Relaxed structures: Cmcm TiSi2(010) on Fm-3m Al(100)

5 cells of TiSi2(010) on 8 of Al(100), with [10-2] along [001]; the film is strained by +1.0% and −0.2% in the plane and −0.1% along its normal. The learned potential PET-MAD placed the film on the substrate, for up to three pairs of terminations. DFT then relaxed up to 6 Å on each side of the interface, with the rest of the substrate held and the rest of the film rigid, and the same atoms of each slab alone.

The interface (48 Al, 40 Si and 20 Ti atoms), relaxed in r2SCAN+rVV10:
108
Lattice="5.6254 5.6254 0 -5.6254 5.6254 0 0 0 38.4" pbc="T T F"
Al 1.404 1.403 7.4
Al -1.409 4.216 7.4
Al 1.404 4.216 7.4
Al 4.217 4.216 7.4
Al -1.409 7.028 7.4
Al 1.404 7.028 7.4
Al 4.217 7.028 7.4
Al 1.404 9.841 7.4
Al -0.003 2.811 9.43
Al 2.81 2.811 9.43
Al -2.815 5.624 9.43
Al -0.002 5.624 9.43
Al 2.81 5.624 9.43
Al 5.623 5.624 9.43
Al -0.002 8.436 9.43
Al 2.81 8.436 9.43
Al -1.407 1.406 11.443
Al 1.406 1.406 11.443
Al -4.219 4.219 11.443
Al -1.407 4.219 11.443
Al 1.406 4.219 11.443
Al 4.219 4.219 11.443
Al -1.407 7.032 11.443
Al 1.406 7.032 11.443
Al -2.788 2.83 13.484
Al 0.022 2.791 13.483
Al -2.829 5.638 13.503
Al -0.018 5.612 13.505
Al 2.791 5.65 13.482
Al 5.601 5.61 13.484
Al 0.017 8.428 13.503
Al -2.794 8.454 13.505
Al 1.385 1.392 15.405
Al -1.387 4.195 15.402
Al 4.199 4.247 15.401
Al 1.433 7.05 15.405
Al -1.403 1.409 15.616
Al -4.22 4.222 15.614
Al 1.407 4.222 15.622
Al -1.403 7.035 15.65
Al -0.293 3.134 17.612
Al 3.112 5.316 17.611
Al -5.306 5.918 17.607
Al 2.501 8.155 17.604
Al -2.274 5.273 17.656
Al 0.369 6.169 17.681
Al -3.175 7.909 17.679
Al -0.532 8.803 17.655
Ti -1.402 1.414 19.662
Ti 3.147 3.671 19.834
Ti -0.325 4.782 19.834
Ti -3.648 5.957 19.822
Ti 0.845 8.121 19.821
Si 0.852 2.567 20.102
Si -2.566 3.669 20.112
Si 1.97 5.887 20.101
Si -1.402 7.039 20.125
Si -0.238 10.409 20.114
Si 0.279 0.868 21.758
Si 1.411 4.227 21.782
Si -1.976 5.352 21.796
Si 2.543 7.586 21.757
Si -0.827 8.727 21.796
Ti -0.845 3.094 22.441
Ti -4.214 4.227 22.444
Ti 3.668 5.36 22.44
Ti 0.289 6.471 22.45
Ti -3.092 7.608 22.45
Si -1.401 1.415 24.404
Si 0.846 2.541 24.416
Si -2.527 3.664 24.414
Si 3.099 3.662 24.409
Si -0.277 4.792 24.409
Si -3.656 5.917 24.406
Si 1.976 5.913 24.416
Si -1.402 7.04 24.417
Si 0.853 8.163 24.406
Si -0.276 10.415 24.414
Ti 0.286 0.852 26.4
Ti 1.411 4.227 26.4
Ti -1.964 5.352 26.4
Ti 2.536 7.602 26.4
Ti -0.839 8.727 26.4
Si -0.839 3.102 27.011
Si -4.215 4.227 27.011
Si 3.661 5.352 27.011
Si 0.286 6.477 27.011
Si -3.089 7.602 27.011
Si -1.403 1.415 28.635
Si 3.098 3.665 28.635
Si -0.277 4.79 28.635
Si -3.653 5.915 28.635
Si 0.848 8.165 28.635
Ti 0.849 2.54 29.109
Ti -2.527 3.665 29.109
Ti 1.974 5.915 29.109
Ti -1.402 7.04 29.109
Ti -0.277 10.415 29.109
Si 0.291 0.854 31.123
Si -0.84 3.103 31.134
Si -4.215 4.228 31.134
Si 1.416 4.229 31.123
Si -1.96 5.354 31.123
Si 3.661 5.353 31.134
Si 0.285 6.478 31.134
Si -3.09 7.603 31.134
Si 2.541 7.605 31.123
Si -0.835 8.73 31.123

The strained slab of Cmcm TiSi2(010) alone (40 Si and 20 Ti atoms), relaxed in r2SCAN+rVV10:
60
Lattice="5.6254 5.6254 0 -5.6254 5.6254 0 0 0 25.6" pbc="T T F"
Ti 3.104 3.685 7.126
Ti -0.272 4.798 7.132
Ti -3.652 5.909 7.134
Ti 4.221 7.028 7.126
Ti 0.851 8.166 7.123
Si 1.973 5.92 7.182
Si -0.273 10.416 7.219
Si 0.851 2.541 7.338
Si -2.523 3.664 7.309
Si -1.401 7.046 7.329
Si 0.287 0.833 9.027
Si 1.419 4.259 9.018
Si -1.965 5.351 9.044
Si 2.53 7.582 9.012
Si -0.832 8.75 9.025
Ti -0.836 3.1 9.715
Ti -4.207 4.222 9.724
Ti 3.666 5.354 9.728
Ti 0.278 6.488 9.725
Ti -3.088 7.61 9.716
Si -1.4 1.417 11.687
Si 0.851 2.543 11.689
Si -2.524 3.665 11.691
Si 3.1 3.667 11.688
Si -0.275 4.792 11.686
Si -3.65 5.918 11.687
Si 1.974 5.918 11.691
Si -1.401 7.044 11.692
Si 0.85 8.167 11.689
Si -0.273 10.417 11.693
Ti 0.288 0.855 13.681
Ti 1.413 4.23 13.681
Ti -1.962 5.355 13.681
Ti 2.538 7.605 13.681
Ti -0.837 8.73 13.681
Si -0.837 3.105 14.292
Si -4.213 4.23 14.292
Si 3.663 5.355 14.292
Si 0.288 6.48 14.292
Si -3.088 7.605 14.292
Si -1.401 1.418 15.916
Si 3.1 3.668 15.916
Si -0.276 4.793 15.916
Si -3.651 5.918 15.916
Si 0.85 8.168 15.916
Ti 0.85 2.542 16.391
Ti -2.525 3.667 16.391
Ti 1.975 5.918 16.391
Ti -1.4 7.043 16.391
Ti -0.275 10.418 16.391
Si 0.292 0.857 18.404
Si -0.838 3.106 18.415
Si -4.213 4.231 18.415
Si 1.417 4.232 18.404
Si -1.958 5.357 18.404
Si 3.662 5.356 18.415
Si 0.287 6.481 18.415
Si -3.088 7.606 18.415
Si 2.542 7.607 18.404
Si -0.833 8.732 18.404

The interface (48 Al, 40 Si and 20 Ti atoms), relaxed in r2SCAN+rVV10:
108
Lattice="5.6254 5.6254 0 -5.6254 5.6254 0 0 0 38.4" pbc="T T F"
Al 1.404 1.403 7.296
Al -1.409 4.216 7.296
Al 1.404 4.216 7.296
Al 4.217 4.216 7.296
Al -1.409 7.028 7.296
Al 1.404 7.028 7.296
Al 4.217 7.028 7.296
Al 1.404 9.841 7.296
Al -0.003 2.811 9.326
Al 2.81 2.811 9.326
Al -2.815 5.624 9.326
Al -0.002 5.624 9.326
Al 2.81 5.624 9.326
Al 5.623 5.624 9.326
Al -0.002 8.436 9.326
Al 2.81 8.436 9.326
Al -1.407 1.406 11.34
Al 1.406 1.406 11.34
Al -4.219 4.219 11.34
Al -1.407 4.219 11.34
Al 1.406 4.219 11.34
Al 4.219 4.219 11.34
Al -1.407 7.032 11.34
Al 1.406 7.032 11.34
Al 0.015 2.839 13.362
Al -2.829 5.602 13.361
Al -0.006 5.641 13.397
Al 2.799 5.623 13.397
Al 5.601 5.643 13.361
Al -2.789 8.425 13.361
Al 0.013 8.444 13.397
Al 2.817 8.426 13.397
Al -1.369 1.404 15.272
Al 1.4 4.186 15.273
Al -4.216 4.26 15.273
Al -1.444 7.038 15.272
Al 1.406 1.41 15.409
Al -1.408 4.223 15.4
Al 4.218 4.221 15.401
Al 1.406 7.036 15.479
Al -0.231 2.609 17.421
Al 2.598 3.049 17.422
Al -2.586 5.843 17.42
Al 0.208 11.03 17.419
Al 0.707 5.229 17.591
Al 3.218 6.343 17.591
Al -0.41 7.74 17.589
Al 2.1 8.851 17.594
Si 1.404 1.415 19.127
Si -0.893 5.884 19.349
Si -1.923 2.574 19.351
Si 2.562 4.745 19.35
Si 0.246 9.338 19.35
Ti 0.312 3.668 19.987
Ti -3.129 4.79 19.987
Ti 4.779 5.949 19.988
Ti 1.404 7.042 19.98
Ti -1.97 8.134 19.988
Si -0.278 1.985 21.939
Si -1.408 4.229 21.948
Si 4.217 4.229 21.936
Si 0.846 5.355 21.936
Si -2.539 6.474 21.939
Si 3.091 6.484 21.947
Si -0.283 7.6 21.947
Si 1.962 8.728 21.936
Si 1.973 3.098 21.95
Si -4.79 5.36 21.95
Ti 1.404 1.416 23.961
Ti -1.97 2.542 23.954
Ti 2.53 4.791 23.954
Ti -0.847 5.916 23.954
Ti 0.279 9.293 23.954
Si 0.279 3.667 24.512
Si -3.097 4.792 24.512
Si 4.779 5.917 24.512
Si 1.404 7.042 24.512
Si -1.972 8.167 24.512
Si -0.283 1.978 26.093
Si 4.218 4.229 26.093
Si 0.842 5.354 26.093
Si -2.533 6.479 26.093
Si 1.967 8.729 26.093
Ti 1.97 3.104 26.655
Ti -1.405 4.229 26.655
Ti -4.78 5.354 26.655
Ti 3.095 6.479 26.655
Ti -0.28 7.604 26.655
Si 1.407 1.419 28.656
Si -1.969 2.544 28.656
Si 0.285 3.673 28.667
Si -3.09 4.798 28.667
Si 2.532 4.794 28.656
Si -0.844 5.92 28.656
Si 4.785 5.923 28.667
Si 1.41 7.048 28.667
Si -1.965 8.173 28.667
Si 0.282 9.295 28.656
Ti -0.285 1.983 30.623
Ti 4.216 4.234 30.623
Ti 0.841 5.359 30.623
Ti -2.535 6.484 30.623
Ti 1.966 8.734 30.623
Si 1.966 3.107 31.197
Si -1.41 4.232 31.197
Si -4.785 5.357 31.197
Si 3.091 6.482 31.197
Si -0.284 7.607 31.197

The strained slab of Cmcm TiSi2(010) alone (40 Si and 20 Ti atoms), relaxed in r2SCAN+rVV10:
60
Lattice="5.6254 5.6254 0 -5.6254 5.6254 0 0 0 25.6" pbc="T T F"
Si 1.403 1.421 7.016
Si -1.973 2.546 7.016
Si 2.528 4.796 7.016
Si -0.848 5.921 7.016
Si 0.277 9.296 7.016
Ti 0.277 3.671 7.483
Ti -3.098 4.796 7.483
Ti 4.778 5.921 7.483
Ti 1.402 7.046 7.483
Ti -1.973 8.171 7.483
Si -0.285 1.983 9.444
Si 1.965 3.108 9.449
Si -1.41 4.234 9.449
Si 4.215 4.234 9.445
Si -4.785 5.359 9.449
Si 0.84 5.359 9.445
Si -2.535 6.484 9.444
Si 3.09 6.484 9.449
Si -0.285 7.609 9.449
Si 1.965 8.734 9.445
Ti 1.402 1.421 11.438
Ti -1.973 2.546 11.438
Ti 2.527 4.796 11.438
Ti -0.848 5.921 11.438
Ti 0.277 9.296 11.438
Si 0.277 3.671 12.016
Si -3.098 4.796 12.016
Si 4.777 5.921 12.016
Si 1.402 7.046 12.016
Si -1.973 8.171 12.016
Si -0.285 1.983 13.597
Si 4.216 4.233 13.597
Si 0.841 5.358 13.597
Si -2.535 6.483 13.597
Si 1.966 8.733 13.597
Ti 1.968 3.108 14.16
Ti -1.407 4.233 14.16
Ti -4.782 5.358 14.16
Ti 3.094 6.484 14.16
Ti -0.282 7.609 14.16
Si 1.405 1.424 16.16
Si -1.97 2.549 16.16
Si 0.283 3.678 16.172
Si -3.092 4.803 16.172
Si 2.53 4.799 16.16
Si -0.845 5.924 16.16
Si 4.784 5.928 16.172
Si 1.408 7.053 16.172
Si -1.967 8.178 16.172
Si 0.28 9.299 16.16
Ti -0.286 1.988 18.128
Ti 4.214 4.238 18.128
Ti 0.839 5.363 18.128
Ti -2.536 6.488 18.128
Ti 1.964 8.738 18.128
Si 1.964 3.111 18.701
Si -1.411 4.237 18.701
Si -4.787 5.362 18.701
Si 3.089 6.487 18.701
Si -0.286 7.612 18.701

The interface (48 Al, 40 Si and 20 Ti atoms), relaxed in r2SCAN+rVV10:
108
Lattice="5.6254 5.6254 0 -5.6254 5.6254 0 0 0 38.4" pbc="T T F"
Al 1.404 1.403 7.488
Al -1.409 4.216 7.488
Al 1.404 4.216 7.488
Al 4.217 4.216 7.488
Al -1.409 7.028 7.488
Al 1.404 7.028 7.488
Al 4.217 7.028 7.488
Al 1.404 9.841 7.488
Al -0.003 2.811 9.517
Al 2.81 2.811 9.517
Al -2.815 5.624 9.517
Al -0.002 5.624 9.517
Al 2.81 5.624 9.517
Al 5.623 5.624 9.517
Al -0.002 8.436 9.517
Al 2.81 8.436 9.517
Al -1.407 1.406 11.531
Al 1.406 1.406 11.531
Al -4.219 4.219 11.531
Al -1.407 4.219 11.531
Al 1.406 4.219 11.531
Al 4.219 4.219 11.531
Al -1.407 7.032 11.531
Al 1.406 7.032 11.531
Al -2.811 2.812 13.621
Al 0.001 2.813 13.592
Al -5.624 5.624 13.561
Al -2.81 5.624 13.593
Al 0.002 5.624 13.578
Al 2.814 5.626 13.593
Al -2.811 8.438 13.62
Al 0.002 8.437 13.592
Al -1.385 1.393 15.59
Al 1.373 4.227 15.603
Al 4.236 4.24 15.587
Al -1.393 4.254 15.606
Al -4.229 7.008 15.587
Al -1.366 7.021 15.603
Al 1.399 6.995 15.605
Al 1.391 9.857 15.59
Al -2.809 2.812 17.428
Al -2.809 8.437 17.416
Al 0.005 2.818 17.533
Al -2.797 5.625 17.534
Al 2.81 5.624 17.533
Al 0.003 8.428 17.532
Al -5.62 5.623 17.651
Al 0.007 5.623 17.821
Si 0.585 1.667 19.832
Si -0.535 3.921 19.836
Si -3.94 5.05 19.818
Si 1.714 5.07 19.846
Si -1.687 6.171 19.847
Si 3.968 6.189 19.818
Si 0.563 7.321 19.834
Si -0.556 9.574 19.833
Si -2.798 2.807 19.884
Si -2.798 8.433 19.866
Ti 1.145 3.375 21.817
Ti -2.231 4.492 21.821
Ti -5.611 5.62 21.845
Ti 2.26 6.748 21.821
Ti -1.116 7.865 21.817
Si -1.107 2.242 22.4
Si 3.394 4.497 22.397
Si 0.014 5.62 22.389
Si -3.365 6.744 22.397
Si 1.136 8.998 22.4
Si -0.546 3.934 23.999
Si -3.922 5.058 24.003
Si 3.951 6.182 24.002
Si 0.575 7.306 23.999
Si -2.798 8.433 24
Ti 0.577 1.682 24.54
Ti -2.798 2.808 24.54
Ti 1.702 5.058 24.54
Ti -1.673 6.183 24.54
Ti -0.548 9.558 24.54
Si -1.11 2.244 26.522
Si 1.14 3.37 26.521
Si -2.235 4.495 26.521
Si 3.39 4.494 26.522
Si -5.611 5.62 26.521
Si 0.015 5.619 26.522
Si -3.36 6.744 26.522
Si 2.265 6.745 26.521
Si -1.11 7.87 26.521
Si 1.14 8.995 26.522
Ti -0.549 3.929 28.477
Ti -3.925 5.054 28.477
Ti 3.951 6.179 28.477
Ti 0.576 7.304 28.477
Ti -2.799 8.429 28.477
Si 0.574 1.68 29.136
Si -2.801 2.805 29.136
Si 1.7 5.055 29.136
Si -1.676 6.181 29.136
Si -0.551 9.556 29.136
Si 1.136 3.369 30.865
Si -2.239 4.494 30.865
Si -5.614 5.619 30.865
Si 2.261 6.744 30.865
Si -1.114 7.869 30.865
Ti -1.114 2.243 31.036
Ti 3.387 4.493 31.036
Ti 0.011 5.618 31.036
Ti -3.364 6.743 31.036
Ti 1.136 8.993 31.036

The strained slab of Cmcm TiSi2(010) alone (40 Si and 20 Ti atoms), relaxed in r2SCAN+rVV10:
60
Lattice="5.6254 5.6254 0 -5.6254 5.6254 0 0 0 25.6" pbc="T T F"
Si -0.543 3.929 7.141
Si -3.919 5.054 7.142
Si 3.957 6.179 7.142
Si 0.582 7.304 7.142
Si -2.793 8.429 7.142
Si 0.582 1.679 7.17
Si -2.793 2.804 7.171
Si 1.707 5.055 7.17
Si -1.668 6.18 7.17
Si -0.543 9.555 7.171
Ti 1.144 3.366 9.228
Ti -2.231 4.491 9.228
Ti -5.606 5.616 9.229
Ti 2.269 6.742 9.229
Ti -1.106 7.867 9.229
Si -1.106 2.241 9.689
Si 3.394 4.492 9.689
Si 0.019 5.617 9.689
Si -3.356 6.742 9.689
Si 1.144 8.992 9.689
Si -0.543 3.929 11.318
Si -3.919 5.054 11.318
Si 3.957 6.179 11.318
Si 0.582 7.304 11.318
Si -2.793 8.429 11.318
Ti 0.582 1.679 11.917
Ti -2.793 2.804 11.917
Ti 1.707 5.054 11.917
Ti -1.668 6.179 11.917
Ti -0.543 9.554 11.917
Si -1.106 2.24 13.9
Si 1.144 3.366 13.898
Si -2.231 4.491 13.898
Si 3.395 4.491 13.9
Si -5.606 5.616 13.898
Si 0.02 5.616 13.9
Si -3.356 6.741 13.9
Si 2.269 6.741 13.898
Si -1.106 7.866 13.898
Si 1.145 8.991 13.9
Ti -0.545 3.925 15.854
Ti -3.92 5.05 15.854
Ti 3.955 6.175 15.854
Ti 0.58 7.3 15.854
Ti -2.795 8.425 15.854
Si 0.579 1.677 16.514
Si -2.796 2.802 16.514
Si 1.704 5.052 16.514
Si -1.671 6.177 16.514
Si -0.546 9.552 16.514
Si 1.141 3.365 18.242
Si -2.234 4.49 18.242
Si -5.61 5.615 18.242
Si 2.266 6.741 18.242
Si -1.109 7.866 18.242
Ti -1.109 2.239 18.414
Ti 3.391 4.489 18.414
Ti 0.016 5.615 18.414
Ti -3.359 6.74 18.414
Ti 1.141 8.99 18.414
